Relaxed structures: amorphous Ge22Ag6Te49Se23

A learned potential made each cell by melting and quenching, and DFT then relaxed it at 0 K.

A cell of the glass, with its volume free (6 Ag, 22 Ge, 23 Se and 49 Te atoms), relaxed in r2SCAN+rVV10:
100
Lattice="14.7073 0 0 0 14.7073 0 0 0 14.7073" pbc="T T T"
Te 10.649 0.711 0.518
Se 12.942 1.841 0.5
Ge 14.134 6.285 0.481
Te 10.807 10.355 0.479
Te 2.65 10.934 0.546
Te 4.227 13.196 0.47
Ge 14.09 14.477 0.841
Ge 10.131 6.883 1.04
Se 7.997 2.876 1.19
Te 3.793 3.754 1.21
Se 0.469 8.28 1.276
Te 1.625 0.956 1.476
Te 10.285 4.199 1.833
Te 8.067 13.439 1.786
Te 6.772 9.735 2.033
Ge 6.212 4.181 2.062
Ge 2.744 7.532 2.112
Se 6.82 6.475 2.188
Ge 9.063 10.968 2.208
Te 13.492 4.702 2.461
Se 13.117 13.374 2.764
Ge 5.574 12.686 2.924
Ge 11.346 0.266 3.03
Te 12.523 8.658 3.069
Te 3.054 10.072 3.177
Se 5.171 0.392 3.762
Ag 7.777 1.859 3.811
Ge 13.868 6.671 4.176
Te 1.756 0.581 4.269
Ge 7.442 5.882 4.445
Te 9.201 14.323 4.356
Se 12.221 1.975 4.457
Te 1.942 3.95 4.548
Se 6.066 3.853 4.499
Se 9.729 11.067 4.508
Te 1.798 6.83 4.654
Te 10.181 8.506 4.671
Te 0.486 11.465 4.891
Te 9.92 5.094 5.003
Ge 14.004 0.641 5.383
Te 6.632 7.926 5.876
Se 6.27 12.019 5.963
Ge 5.275 14.201 5.964
Te 13.379 12.992 6.409
Te 13.132 5.638 6.458
Te 2.576 11.366 6.682
Ge 0.566 4.213 6.76
Se 4.761 6.447 6.969
Te 2.923 14.122 7.199
Se 6.999 0.562 7.323
Te 14.267 1.994 7.691
Ag 5.9 4.192 7.706
Te 9.601 5.88 7.684
Te 3.648 2.544 7.757
Te 9.973 12.237 7.85
Ge 7.498 12.963 7.845
Te 13.498 9.086 8.209
Te 8.395 3.499 8.391
Se 10.764 14.655 8.472
Se 5.307 9.835 8.581
Te 2.178 4.826 8.774
Te 1.73 7.982 8.915
Ge 14.652 11.685 8.936
Ge 4.367 7.71 9.047
Te 8.69 9.096 9.125
Ag 5.678 1.71 9.45
Ag 1.691 1.701 9.651
Te 11.737 2.669 10.016
Se 6.705 12.674 10.055
Te 3.468 12.892 10.247
Se 12.918 5.827 10.331
Se 12.498 11.621 10.288
Se 1.087 13.848 10.305
Ag 6.76 4.206 10.488
Ge 12.943 8.162 10.543
Ge 11.62 13.758 10.526
Ge 1.241 10.101 10.579
Ge 6.712 10.188 10.6
Te 5.709 6.749 11.123
Te 10.362 8.837 11.34
Te 8.337 0.663 11.426
Te 13.211 0.701 11.667
Te 9.67 6.054 11.67
Te 4.73 0.462 11.753
Se 3.154 10.868 11.91
Se 9.759 13.271 11.999
Te 9.993 2.79 12.214
Te 2.307 1.846 12.434
Te 3.25 6.21 12.405
Te 14.452 9.073 12.463
Ge 12.727 4.807 12.606
Se 6.049 2.981 12.68
Ge 3.923 3.815 13.257
Se 0.506 4.987 13.548
Te 14.032 12.984 13.456
Te 6.675 12.43 13.773
Te 8.117 6.393 13.943
Te 6.824 9.654 13.945
Se 12.122 6.92 14.006
Ag 11.362 12.867 14.251

A cell of the glass, with its volume free (6 Ag, 22 Ge, 23 Se and 49 Te atoms), relaxed in r2SCAN+rVV10:
100
Lattice="14.6197 0 0 0 14.6197 0 0 0 14.6197" pbc="T T T"
Se 11.578 3.369 0.321
Se 13.116 10.686 0.53
Te 14.07 3.117 0.791
Te 0.744 13.673 1.105
Te 5.436 10.33 1.329
Te 11.332 14.259 1.61
Se 14.171 6.817 1.719
Te 9.227 10.678 1.691
Te 2.737 11.658 1.729
Te 6.736 4.228 1.816
Se 9.453 6.434 1.767
Te 5.804 7.535 1.842
Ge 5.051 2.19 1.941
Ge 12.838 8.835 2.049
Te 6.942 13.282 2.335
Te 2.592 3.108 2.354
Ge 10.365 8.527 2.464
Ge 13.247 12.615 2.54
Se 3.495 6.879 2.677
Ag 10.983 2.055 2.996
Ge 1.326 0.865 3.166
Ag 9.223 14.397 3.443
Te 8.464 3.039 3.726
Ge 14.281 7.083 4.129
Te 14.065 9.669 4.2
Te 5.914 1.254 4.321
Ag 7.204 7.731 4.282
Te 3.395 14.223 4.362
Se 13.386 0.206 4.477
Te 11.865 5.87 4.458
Te 12.845 3.307 4.721
Se 9.791 8.252 4.707
Ge 3.503 7.581 4.962
Se 7.056 10.463 4.956
Ag 2.533 3.589 5.136
Te 3.047 10.131 5.145
Te 11.126 11.71 5.411
Te 5.297 3.884 5.614
Te 1.442 6.089 5.79
Se 9.478 0.816 5.881
Ge 11.448 14.274 5.971
Te 5.558 6.867 6.323
Ge 5.194 10.743 6.516
Ge 8.853 10.982 6.455
Se 0.444 12.162 6.535
Ge 0.037 14.431 6.504
Te 2.243 1.258 6.802
Ge 11.589 6.361 7.057
Te 5.55 13.29 7.092
Se 12.233 8.638 7.486
Ge 9.861 9.003 7.663
Te 9.071 6.473 7.8
Se 12.776 0.272 7.973
Se 7.042 1.732 8.141
Te 13.073 4.411 8.054
Ge 4.961 3.049 8.295
Te 7.929 12.583 8.327
Te 2.517 12.283 8.446
Se 5.326 9.344 8.45
Se 1.236 8.715 8.861
Se 1.303 1.69 9.395
Te 12.897 11.767 9.41
Se 2.243 5.288 9.667
Ag 11.905 2.293 9.77
Ge 0.825 10.849 9.791
Te 6.17 4.81 10.029
Se 13.084 6.082 10.105
Te 9.614 10.004 10.215
Te 10.066 0.186 10.287
Te 4.464 11.098 10.269
Ge 0.717 6.961 10.369
Te 3.541 1.577 10.526
Te 7.645 1.573 10.659
Te 8.126 7.729 10.832
Ge 5.979 13.406 10.816
Te 9.989 4.122 11.124
Ge 4.05 5.683 11.223
Te 12.309 9.662 11.199
Te 13.996 3.446 11.567
Te 13.656 13.602 11.643
Se 4.318 7.969 11.681
Se 3.699 13.94 11.852
Te 0.56 11.134 12.426
Ge 11.872 4.53 12.837
Te 0.541 7.569 12.897
Se 7.011 12.395 12.859
Te 10.61 14.525 13.214
Te 0.225 1.317 13.291
Te 8.33 4.487 13.394
Se 11.738 6.926 13.356
Te 7.966 8.823 13.437
Te 3.631 4.709 13.612
Ag 0.876 4.826 13.597
Te 3.496 10.786 13.807
Ge 3.221 7.586 13.867
Te 10.755 10.363 13.943
Ge 9.442 6.73 14.05
Se 8.54 1.155 14.064
Te 4.536 0.724 14.404
Ge 6.86 14.088 14.493

A cell of the glass, with its volume free (6 Ag, 22 Ge, 23 Se and 49 Te atoms), relaxed in r2SCAN+rVV10:
100
Lattice="14.6373 0 0 0 14.6373 0 0 0 14.6373" pbc="T T T"
Se 2.226 9.666 0.238
Te 13.346 10.979 0.247
Se 6.973 12.97 0.258
Te 11.275 2.019 0.43
Te 4.864 7.642 0.605
Ge 12.149 7.62 0.741
Te 7.592 9.571 1.12
Te 14.534 6.796 1.317
Te 10.138 6.125 1.477
Se 11.605 9.77 1.615
Te 0.676 1.453 1.798
Se 2.344 4.473 1.784
Se 7.392 1.837 1.935
Se 6.378 5.966 1.912
Ge 0.717 10.557 1.896
Te 13.263 14.197 2.201
Te 10.133 12.937 2.334
Ge 9.594 0.943 2.351
Ag 6.957 12.44 2.793
Te 4.227 3.185 3.005
Ge 4.271 11.257 3.07
Se 1.925 12.206 3.126
Ge 3.003 0.529 3.157
Te 13.996 3.245 3.623
Te 3.949 8.406 3.61
Te 0.092 8.622 3.555
Te 8.663 8.574 3.659
Ge 6.313 7.126 4.024
Se 7.801 4.106 4.53
Te 11.952 5.354 4.548
Te 5.689 14.343 4.557
Te 10.445 1.424 4.772
Te 13.315 13.686 4.916
Te 7.75 10.898 5.022
Te 10.274 12.15 5.011
Ge 14.516 1.377 5.415
Se 2.207 0.756 5.528
Ge 9.956 3.929 5.479
Te 4.188 4.4 5.512
Ag 7.867 0.897 5.815
Te 4.506 11.923 5.758
Ge 6.828 5.735 6.137
Se 9.278 7.193 6.077
Te 14.572 10.441 6.084
Ag 1.75 12.667 6.073
Ag 5.051 1.885 6.19
Te 0.727 6.109 6.445
Te 3.929 8.851 6.497
Te 12.712 6.664 7.012
Ge 1.391 8.564 7.055
Se 13.958 2.167 7.585
Se 7.54 13.069 7.837
Se 12.174 13.247 7.999
Te 9.982 3.965 8.107
Se 10.267 10.348 8.127
Te 8.778 1.494 8.426
Ge 9.756 7.894 8.431
Te 7.046 8.001 8.68
Ge 13.829 0.095 8.77
Te 5.731 1.715 8.859
Te 1.202 13.084 8.887
Ge 5.344 13.406 8.917
Ge 13.576 11.38 8.963
Te 3.797 5.264 9.169
Ge 8.602 11.528 9.338
Te 6.34 4.363 9.538
Se 1.434 8.58 9.48
Te 4.337 10.888 9.587
Te 13.626 7.889 9.845
Te 2.914 1.563 10.066
Ge 6.772 10.102 10.143
Te 13.346 5.091 10.241
Ag 5.313 7.203 10.688
Se 13.32 1.089 10.857
Se 9.427 12.7 11.192
Ag 2.699 4.015 11.335
Se 13.075 11.663 11.472
Te 6.213 13.591 11.509
Ge 3.876 14.614 11.938
Se 3.526 8.236 12.231
Te 2.262 12.426 12.175
Ge 13.351 13.821 12.277
Te 7.889 1.566 12.423
Te 9.891 8.591 12.395
Se 7.03 9.892 12.501
Te 1.923 6.354 12.646
Te 7.133 5.949 12.712
Te 13.623 4.494 12.934
Se 12.23 7.649 13.016
Se 1.033 3.002 13.052
Ge 9.047 11.26 13.221
Te 5.273 3.839 13.489
Te 9.296 3.658 13.64
Se 0.644 13.764 13.748
Te 11.141 14.231 13.691
Te 3.954 1.051 14.354
Te 3.903 11.54 14.384
Ge 8.55 7.467 14.469
Ge 6.678 0.624 14.603
Ge 3.511 5.467 14.587

A cell of the glass, with its volume free (6 Ag, 22 Ge, 23 Se and 49 Te atoms), relaxed in r2SCAN+rVV10:
100
Lattice="14.6292 0 0 0 14.6292 0 0 0 14.6292" pbc="T T T"
Se 11.998 8.747 0.26
Ge 6.927 10.579 0.299
Se 9.388 5.777 0.531
Te 4.91 3.293 0.695
Ge 11.075 4.032 0.705
Se 7.104 13.927 0.778
Te 10.725 1.454 1.049
Se 4.731 10.858 1.281
Se 0.873 4.15 1.463
Te 2.878 14.531 1.52
Te 0.257 6.695 1.559
Te 2.617 8.086 1.725
Te 0.248 10.307 1.747
Te 12.842 12.303 1.684
Ag 0.035 14.525 1.888
Te 8.847 10.407 1.995
Ge 5.151 13.108 1.955
Se 12.022 4.994 2.701
Te 5.872 6.645 2.715
Se 8.551 3.553 2.941
Ge 13.949 3.741 3.281
Te 9.716 13.863 3.433
Te 7.498 1.02 3.736
Ag 7.248 8.936 3.745
Te 1.67 11.644 3.791
Ag 2.021 1.26 3.901
Ge 6.726 4.553 3.977
Te 13.868 1.312 4.091
Te 12.186 8.206 4.095
Se 5.109 2.799 4.169
Ge 3.579 7.305 4.212
Te 9.563 7.327 4.175
Te 2.541 4.089 4.312
Ag 8 11.625 4.394
Te 5.721 13.334 4.469
Te 4.862 9.727 4.916
Te 11.827 10.882 4.877
Se 0.091 5.075 5.116
Ge 14.377 11.129 5.595
Te 11.198 14.325 5.744
Te 0.859 8.816 5.75
Te 10.637 3.235 5.892
Ge 9.466 5.567 6.135
Se 7.072 5.182 6.279
Se 2.646 0.66 6.448
Ag 6.763 2.22 6.443
Ge 2.67 12.812 6.41
Ag 13.14 3.874 6.889
Te 3.498 4.175 6.956
Te 8.767 11.053 7.018
Ge 4.865 0.778 7.541
Te 2.751 6.681 7.501
Se 13.901 7.835 7.529
Te 5.326 8.653 7.472
Te 0.276 12.621 7.644
Te 9.137 14.118 7.654
Te 8.96 2.33 8.15
Ge 6.497 10.894 8.299
Te 13.848 1.661 8.411
Te 9.9 6.799 8.395
Te 4.523 12.796 8.505
Ge 1.632 2.818 8.597
Te 12.338 5.651 9.024
Se 2.04 9.914 9.247
Te 12.029 10.359 9.188
Ge 14.401 9.182 9.486
Te 3.75 1.777 9.914
Se 0.803 4.633 9.968
Se 6.197 7.109 10.11
Te 7.31 0.579 10.172
Te 5.054 4.477 10.21
Te 11.295 12.76 10.302
Te 11.921 1.633 10.575
Se 7.124 10.703 10.633
Ge 2.792 5.682 10.797
Ge 2.49 8.194 10.897
Ge 11.324 4.168 10.968
Te 8.779 4.824 11.064
Ge 1.489 13.641 11.092
Te 10.404 8.215 11.553
Ge 5.991 8.848 11.681
Te 0.029 7.92 11.793
Te 9.136 0.727 12.225
Se 3.703 13.19 12.212
Te 1.165 1.471 12.465
Se 3.816 9.176 12.603
Ge 12.337 9.785 12.624
Se 0.332 12.136 12.735
Te 10.835 12.28 12.982
Se 2.253 5.249 13.114
Te 12.607 4.925 13.243
Se 5.209 1.825 13.276
Te 8.481 3.225 13.261
Se 7.012 12.502 13.516
Ge 3.316 0.409 13.567
Ge 10.914 7.008 13.748
Se 7.202 8.537 13.737
Ge 13.201 13.151 13.858
Te 13.501 1.153 14.221
Te 4.504 5.75 14.167

A cell of the glass, with its volume free (6 Ag, 22 Ge, 23 Se and 49 Te atoms), relaxed in r2SCAN+rVV10:
100
Lattice="14.7048 0 0 0 14.7048 0 0 0 14.7048" pbc="T T T"
Te 13.087 7.127 0.31
Se 9.263 5.472 0.497
Te 4.237 13.31 0.553
Te 11.56 12.372 0.743
Ge 10.544 7.465 0.801
Se 2.943 8.563 1.001
Te 11.399 1.97 1.276
Te 14.079 3.686 1.335
Se 6.484 9.89 1.33
Te 9.269 0.034 1.674
Se 3.06 1.756 1.818
Se 0.646 13.347 2.378
Te 7.096 1.432 2.695
Ge 1.488 3.263 2.835
Te 6.82 6.654 2.915
Se 10.529 8.44 2.998
Te 4.75 11.072 2.978
Te 14.027 9.653 3.13
Ag 11.526 11.052 3.098
Ge 10.238 4.088 3.221
Se 2.16 5.519 3.231
Ge 2.131 0.221 3.407
Te 12.768 5.112 3.387
Te 7.366 12.002 3.453
Te 1.441 11.4 3.983
Te 11.449 14.433 3.972
Te 5.795 4.08 4.433
Ge 8.844 7.386 4.352
Se 3.636 13.562 4.622
Se 1.01 1.934 4.743
Te 4.674 7.911 4.925
Ge 3.634 5.473 5.121
Ge 7.013 0.797 5.213
Te 11.08 2.231 5.199
Se 10.005 5.643 5.45
Te 13.832 8.376 5.604
Te 10.44 11.276 5.577
Se 7.169 13.176 5.703
Te 13.691 14.164 5.925
Te 4.786 1.865 5.995
Ag 7.888 4.452 6.35
Te 8.442 9.038 6.354
Ag 1.879 13.775 6.513
Te 2.623 9.057 6.601
Ge 12.375 10.158 6.838
Te 8.813 1.843 6.856
Se 2.264 4.73 6.981
Ge 6.309 7.683 7.199
Ge 13.693 12.103 7.547
Ag 12.681 0.922 8.083
Se 1.309 11.6 8.095
Te 12.259 4.811 8.292
Te 6.205 5.212 8.374
Te 4.821 9.556 8.408
Te 9.442 12.944 8.526
Te 0.208 2.542 8.664
Te 2.336 0.67 8.775
Se 11.736 9.227 8.951
Ge 10.149 6.63 9.088
Te 0.048 7.847 9.142
Te 2.204 6.047 9.202
Ag 6.871 11.8 9.241
Se 4.538 13.009 9.158
Te 10.865 2.324 9.625
Ge 1.014 13.31 9.788
Te 13.113 13.356 9.799
Ge 10.041 10.765 9.97
Te 6.259 1.73 10.155
Ge 13.188 6.072 10.348
Ag 4.007 7.959 10.537
Te 7.864 9.507 10.471
Te 9.119 0.171 10.581
Te 7.912 5.523 10.579
Te 3.961 3.382 10.702
Ge 14.621 2.736 11.283
Se 11.194 6.82 11.389
Ge 4.064 12.815 11.428
Ge 8.113 2.918 11.705
Se 11.245 11.577 11.877
Se 1.723 12.585 11.907
Se 14.532 4.997 11.995
Te 12.541 1.408 12.201
Se 1.875 8.045 12.316
Te 4.741 10.432 12.463
Te 1.864 1.644 12.609
Se 5.393 6.804 12.738
Ge 4.77 4.459 12.933
Te 5.115 14.698 12.927
Te 13.116 9.135 13.156
Te 7.974 12.833 13.253
Ge 2.247 10.035 13.82
Ge 9.889 11.106 13.803
Te 10.879 3.787 13.905
Te 6.717 3.192 14.011
Ge 3.297 7.047 13.951
Se 9.241 8.799 13.98
Te 14.492 0.676 14.269
Se 2.847 4.761 14.34
Te 14.236 11.217 14.521
Ge 6.033 11.62 14.47

A cell of the glass, with its volume free (6 Ag, 22 Ge, 23 Se and 49 Te atoms), relaxed in r2SCAN+rVV10:
100
Lattice="14.7929 0 0 0 14.7929 0 0 0 14.7929" pbc="T T T"
Se 1.35 7.67 0.013
Ge 9.106 12.533 0.187
Te 7.703 10.305 0.525
Ge 11.429 6.827 0.595
Te 13.505 3.097 0.722
Te 4.088 5.203 0.949
Te 6.452 3.844 1.455
Se 9.408 5.916 1.499
Ge 4.512 11.955 1.633
Se 3.96 9.647 1.799
Ge 1.624 8.9 2.027
Te 12.498 13.543 2.149
Te 0.531 5.195 2.199
Te 5.031 0.637 2.364
Ge 2.612 3.292 2.386
Se 6.726 11.623 2.528
Se 12.555 7.234 2.656
Te 9.989 12.587 2.715
Te 0.443 11.144 2.793
Te 11.166 9.528 2.865
Se 3.331 13.536 2.932
Te 5.63 6.89 3.098
Te 11.716 3.46 3.232
Ag 12.371 0.82 3.891
Te 0.488 1.449 4.005
Te 1.621 7.261 4.016
Ge 14.188 3.798 4.13
Te 8.054 0.246 4.226
Ge 13.146 10.461 4.26
Se 3.14 3.998 4.846
Te 7.893 7.997 4.907
Te 6.737 2.672 5.062
Ag 1.882 11.222 5.138
Ge 5.311 5.167 5.263
Ge 5.356 8.461 5.253
Ge 4.124 1.726 5.356
Te 12.234 12.567 5.534
Se 10.173 0.66 5.662
Te 4.659 10.97 5.689
Te 10.548 3.667 6.075
Te 14.258 5.143 6.298
Te 13.465 8.809 6.319
Ag 13.968 0.744 6.432
Te 10.86 6.455 6.43
Se 4.576 6.955 6.882
Te 1.058 13.491 6.861
Ge 12.978 2.969 7.161
Ag 7.776 3.711 7.369
Ge 12.01 10.723 7.407
Te 8.273 6.478 7.504
Te 7.137 13.71 7.543
Te 1.413 9.655 7.634
Te 9.891 14.015 7.995
Te 9.629 9.9 8.06
Te 3.948 1.843 8.173
Te 3.625 13.8 8.257
Te 4.1 10.436 8.394
Ge 0.393 11.818 8.838
Se 1.551 2.736 8.937
Se 2.019 6.66 9.012
Se 12.929 11.378 9.494
Te 7.568 2.292 9.645
Te 12.894 6.517 9.591
Te 13.189 3.533 9.744
Te 13.075 0.49 9.811
Se 9.686 5.544 9.755
Ge 2.425 4.643 10.18
Te 6.366 13.878 10.187
Te 9.66 11.606 10.295
Se 4.704 4.034 10.364
Ge 0.372 6.872 10.726
Se 1.4 12.53 10.8
Ge 8 4.414 10.956
Te 7.022 11.282 11.074
Te 5.989 6.226 11.165
Te 10.885 0.829 11.462
Se 14.672 8.984 11.624
Te 10.624 7.546 11.785
Te 3.899 9.24 11.763
Te 0.56 1.282 12.004
Ag 11.419 3.478 12.105
Se 1.25 5.192 12.198
Se 8.049 8.294 12.297
Ge 14.3 12.015 12.388
Te 4.984 1.637 12.822
Se 8.833 3.665 13.073
Ge 1.708 9.366 13.095
Se 10.902 12.405 13.486
Ge 6.396 7.13 13.724
Te 2.521 2.305 13.831
Te 12.791 5.193 13.796
Te 14.211 14.39 13.884
Ge 11.477 0.05 14.012
Te 11.355 9.048 14.085
Se 1.17 11.4 14.13
Ag 5.179 9.48 14.15
Se 4.54 12.647 14.167
Se 8.04 14.616 14.372
Ge 7.897 5.3 14.551
Ge 5.665 14.684 14.642
